Relaxed structures: Fd-3m La2Zr2O7(110) on I-42d CuGaS2(110)

1 cell of La2Zr2O7(110) on 2 of CuGaS2(110), with [1-10] along [1-10]; the film is strained by −1.6% and −3.0% in the plane and +2.0% along its normal. The learned potential PET-MAD placed the film on the substrate, for up to three pairs of terminations. DFT then relaxed up to 6 Å on each side of the interface, with the rest of the substrate held and the rest of the film rigid, and the same atoms of each slab alone.

The interface (24 Cu, 24 Ga, 20 La, 70 O, 48 S and 20 Zr atoms), relaxed in r2SCAN+rVV10:
206
Lattice="4.3727 6.0972 0 -8.5019 6.0972 0 0 0 56" pbc="T T F"
S -3.189 2.337 6.674
S -5.254 8.434 6.674
S -7.486 5.406 6.999
S -1.048 5.406 6.999
Cu -1.369 3.237 7.528
Ga -5.573 6.471 7.519
Ga 0.864 6.471 7.519
Cu -3.434 9.334 7.528
Cu -6.149 8.968 8.696
Cu 0.289 8.968 8.696
S 0.088 2.283 8.906
S -4.242 5.25 8.874
S 2.195 5.25 8.874
Ga -2.126 6.092 8.871
Ga 4.312 6.092 8.871
S -1.976 8.38 8.906
S -3.174 2.287 10.74
Cu -5.294 6.093 10.736
Cu 1.143 6.093 10.736
S -5.239 8.384 10.74
Ga -1.013 3.061 10.75
S -7.455 5.346 10.758
S -1.018 5.346 10.758
Ga -3.078 9.158 10.75
Cu 0 0 12.626
S 0.029 2.285 12.628
Ga -4.251 3.049 12.626
Ga 2.186 3.049 12.626
S -4.22 5.337 12.625
S 2.218 5.337 12.625
Cu -2.065 6.097 12.626
S -2.035 8.382 12.628
S -3.187 2.288 14.504
Cu -1.032 3.049 14.502
S -1.003 5.334 14.5
Ga -5.283 6.097 14.502
Ga 1.154 6.097 14.502
S -5.252 8.385 14.504
Cu -3.097 9.146 14.502
S -3.067 11.431 14.5
Ga 0 0 16.378
S 0.031 2.288 16.376
Cu -4.251 3.049 16.378
Cu 2.186 3.049 16.378
S -4.221 5.334 16.38
S 2.216 5.334 16.38
Ga -2.065 6.097 16.378
S -2.033 8.385 16.376
Ga -1.032 3.049 18.254
S -7.438 5.337 18.255
S -1.001 5.337 18.255
Cu -5.283 6.097 18.254
Cu 1.154 6.097 18.254
S -5.254 8.382 18.252
S 1.183 8.382 18.252
Ga -3.097 9.146 18.254
Cu 0 0 20.129
S 0.029 2.285 20.131
Ga -4.251 3.049 20.129
Ga 2.186 3.049 20.129
S -4.22 5.337 20.128
S 2.218 5.337 20.128
Cu -2.065 6.097 20.129
S -2.035 8.382 20.131
S -3.187 2.288 22.007
Cu -1.032 3.049 22.005
S -1.003 5.334 22.003
Ga -5.283 6.097 22.005
Ga 1.154 6.097 22.005
S -5.252 8.385 22.007
Cu -3.097 9.146 22.005
S -3.067 11.431 22.003
S 0.057 2.287 23.862
S -4.215 5.34 23.886
S 2.232 5.338 23.903
Ga -8.492 6.107 23.892
Ga -2.047 6.096 23.872
S -2.059 8.391 23.856
Cu -6.293 9.15 23.915
Cu 0.104 9.14 23.903
S -0.866 5.305 25.667
S 1.272 8.286 25.681
Ga -3.27 9.167 25.652
Ga -0.955 3.018 25.782
Cu -5.276 6.047 25.813
S -3.1 11.439 25.805
Cu 1.337 5.978 25.944
S -5.367 8.367 25.862
Ga -4.448 3.447 26.891
Cu -2.295 6.221 27.046
S -1.934 8.385 27.392
Cu 4.267 6.08 27.644
S -0.115 2.299 27.717
S -4.19 5.433 27.74
Ga 2.002 3.16 27.782
S 2.124 5.364 27.968
O -5.805 8.454 29.311
O -7.716 5.711 29.472
La -3.277 9.275 29.847
Zr -5.805 6.374 29.89
O -5.566 4.384 30.332
O -3.861 6.938 30.416
La 3.764 6.405 31.343
O -1.531 7.989 31.285
O -2.852 4.32 31.646
O -0.348 2.496 31.744
La 1.705 3.378 31.695
O 1.507 5.769 31.741
O -6.446 6.878 31.716
O -4.45 10.1 31.66
Zr -4.628 3.382 31.833
Zr -2.551 6.315 31.838
O -5.607 4.298 33.304
O -3.705 6.955 33.336
O -1.27 5.808 33.384
O 0.609 8.423 33.378
La -1.421 3.255 33.622
Zr 0.756 6.337 33.591
Zr -5.749 6.403 33.675
La -3.649 9.552 33.76
O 0.9 4.312 33.998
O 2.701 6.835 34.023
O -5.868 8.412 33.986
O -7.639 5.858 34.08
O -0.053 2.305 35.613
Zr 1.749 3.322 35.608
O -2.512 4.07 35.61
O -5.04 5.89 35.609
La -2.502 6.372 35.609
Zr 3.936 6.372 35.609
O 0.037 6.85 35.61
O -2.492 8.676 35.611
La -0.315 9.419 35.61
O -4.954 10.441 35.608
O 0.874 4.332 37.226
O -7.705 5.871 37.227
O 2.704 6.873 37.231
O -5.876 8.413 37.228
La -1.469 3.324 37.554
Zr -5.721 6.372 37.553
Zr 0.72 6.371 37.554
La -3.536 9.421 37.553
O -5.564 4.331 37.881
O -1.266 5.877 37.882
O -3.735 6.872 37.88
O 0.562 8.413 37.881
O -0.428 2.579 39.499
La 1.749 3.321 39.499
O -2.889 4.344 39.496
O 1.397 5.89 39.498
Zr -2.502 6.372 39.498
La 3.935 6.372 39.498
O -6.4 6.85 39.499
O -2.117 8.403 39.502
Zr -0.316 9.419 39.497
O -4.577 10.167 39.499
O -5.563 4.332 41.115
O -1.268 5.871 41.116
O -3.734 6.873 41.119
O 0.561 8.413 41.117
La -1.471 3.324 41.442
Zr -5.718 6.371 41.443
Zr 0.716 6.372 41.442
La -3.534 9.421 41.443
O 0.874 4.331 41.769
O -7.704 5.877 41.771
O 2.703 6.872 41.768
O -5.875 8.413 41.769
O -0.053 2.305 43.39
Zr 1.749 3.322 43.386
O -2.512 4.07 43.388
O -5.04 5.89 43.387
La -2.502 6.372 43.387
Zr 3.936 6.372 43.387
O 0.037 6.85 43.388
O -2.492 8.676 43.388
La -0.315 9.419 43.388
O -4.954 10.441 43.385
O 0.89 4.345 44.955
O -7.691 5.851 44.974
O 2.692 6.859 44.957
O -5.858 8.407 44.97
La -3.658 9.506 45.222
Zr -5.76 6.402 45.272
La -1.434 3.3 45.42
Zr 0.751 6.345 45.434
O -5.611 4.324 45.682
O -1.268 5.853 45.685
O -3.744 6.928 45.686
O 0.574 8.421 45.68
O -0.324 2.501 47.232
Zr -4.688 3.445 47.205
Zr -2.617 6.335 47.21
O -6.418 6.878 47.196
O -2.864 4.325 47.333
O 1.573 5.76 47.26
O -4.347 9.999 47.325
La 1.739 3.374 47.376
La 3.89 6.363 47.361
O -1.679 8.092 47.68
O -5.502 4.413 48.801
O -3.794 6.797 48.806
Zr -5.884 6.493 49.044
La -3.361 9.308 49.184
O -7.776 5.756 49.381
O -5.802 8.518 49.39

The strained slab of Fd-3m La2Zr2O7(110) alone (20 La, 70 O and 20 Zr atoms), relaxed in r2SCAN+rVV10:
110
Lattice="4.3727 6.0972 0 -8.5019 6.0972 0 0 0 33.6" pbc="T T F"
O -7.755 5.742 6.91
O -5.77 8.515 6.91
La -3.356 9.311 7.113
Zr -5.87 6.492 7.243
O -5.488 4.406 7.486
O -3.775 6.798 7.485
O -1.657 8.086 8.6
La 1.755 3.367 8.926
La 3.906 6.367 8.931
O -0.32 2.509 9.047
O -2.856 4.328 8.955
O 1.578 5.765 9.034
O -4.358 10.022 8.977
Zr -4.669 3.438 9.082
Zr -2.594 6.332 9.079
O -6.404 6.875 9.089
O -5.608 4.319 10.6
O -1.261 5.848 10.616
O -3.728 6.939 10.598
O 0.587 8.427 10.62
La -1.421 3.3 10.883
Zr 0.763 6.348 10.86
Zr -5.742 6.399 11.021
La -3.627 9.499 11.069
O 0.901 4.341 11.329
O -7.676 5.857 11.316
O 2.709 6.864 11.329
O -5.848 8.405 11.318
O -0.037 2.305 12.914
Zr 1.764 3.322 12.909
O -2.497 4.07 12.911
O -5.025 5.89 12.91
La -2.486 6.372 12.91
Zr 3.951 6.372 12.91
O 0.052 6.85 12.911
O -2.477 8.676 12.911
La -0.3 9.419 12.911
O -4.938 10.441 12.909
O 0.889 4.332 14.527
O -7.69 5.871 14.528
O 2.719 6.873 14.531
O -5.861 8.413 14.529
La -1.454 3.324 14.855
Zr -5.705 6.372 14.854
Zr 0.735 6.371 14.855
La -3.52 9.421 14.854
O -5.548 4.331 15.181
O -1.251 5.877 15.183
O -3.719 6.872 15.18
O 0.577 8.413 15.182
O -0.412 2.579 16.8
La 1.765 3.322 16.8
O -2.874 4.344 16.797
O 1.413 5.89 16.799
Zr -2.486 6.372 16.799
La 3.951 6.372 16.799
O -6.385 6.85 16.8
O -2.102 8.403 16.802
Zr -0.3 9.42 16.798
O -4.561 10.167 16.8
O -5.548 4.332 18.415
O -1.253 5.871 18.417
O -3.718 6.873 18.42
O 0.577 8.413 18.418
La -1.456 3.324 18.743
Zr -5.702 6.371 18.744
Zr 0.732 6.372 18.742
La -3.518 9.421 18.744
O 0.889 4.331 19.07
O -7.688 5.877 19.072
O 2.718 6.872 19.069
O -5.86 8.413 19.07
O -0.037 2.305 20.691
Zr 1.764 3.322 20.687
O -2.497 4.07 20.688
O -5.025 5.89 20.687
La -2.486 6.372 20.688
Zr 3.951 6.372 20.687
O 0.052 6.85 20.689
O -2.477 8.676 20.689
La -0.3 9.419 20.688
O -4.938 10.441 20.686
O 0.905 4.345 22.256
O -7.675 5.851 22.274
O 2.708 6.859 22.258
O -5.842 8.408 22.27
La -3.643 9.506 22.522
Zr -5.744 6.403 22.573
La -1.419 3.3 22.721
Zr 0.767 6.345 22.735
O -5.595 4.324 22.983
O -1.253 5.853 22.986
O -3.729 6.928 22.987
O 0.589 8.421 22.98
O -0.308 2.501 24.533
Zr -4.672 3.445 24.506
Zr -2.602 6.335 24.511
O -6.403 6.878 24.496
O -2.848 4.325 24.633
O 1.589 5.76 24.561
O -4.332 9.999 24.626
La 1.755 3.374 24.676
La 3.905 6.363 24.662
O -1.663 8.092 24.981
O -5.486 4.413 26.102
O -3.779 6.797 26.106
Zr -5.869 6.493 26.344
La -3.345 9.308 26.484
O -7.761 5.756 26.682
O -5.786 8.518 26.691
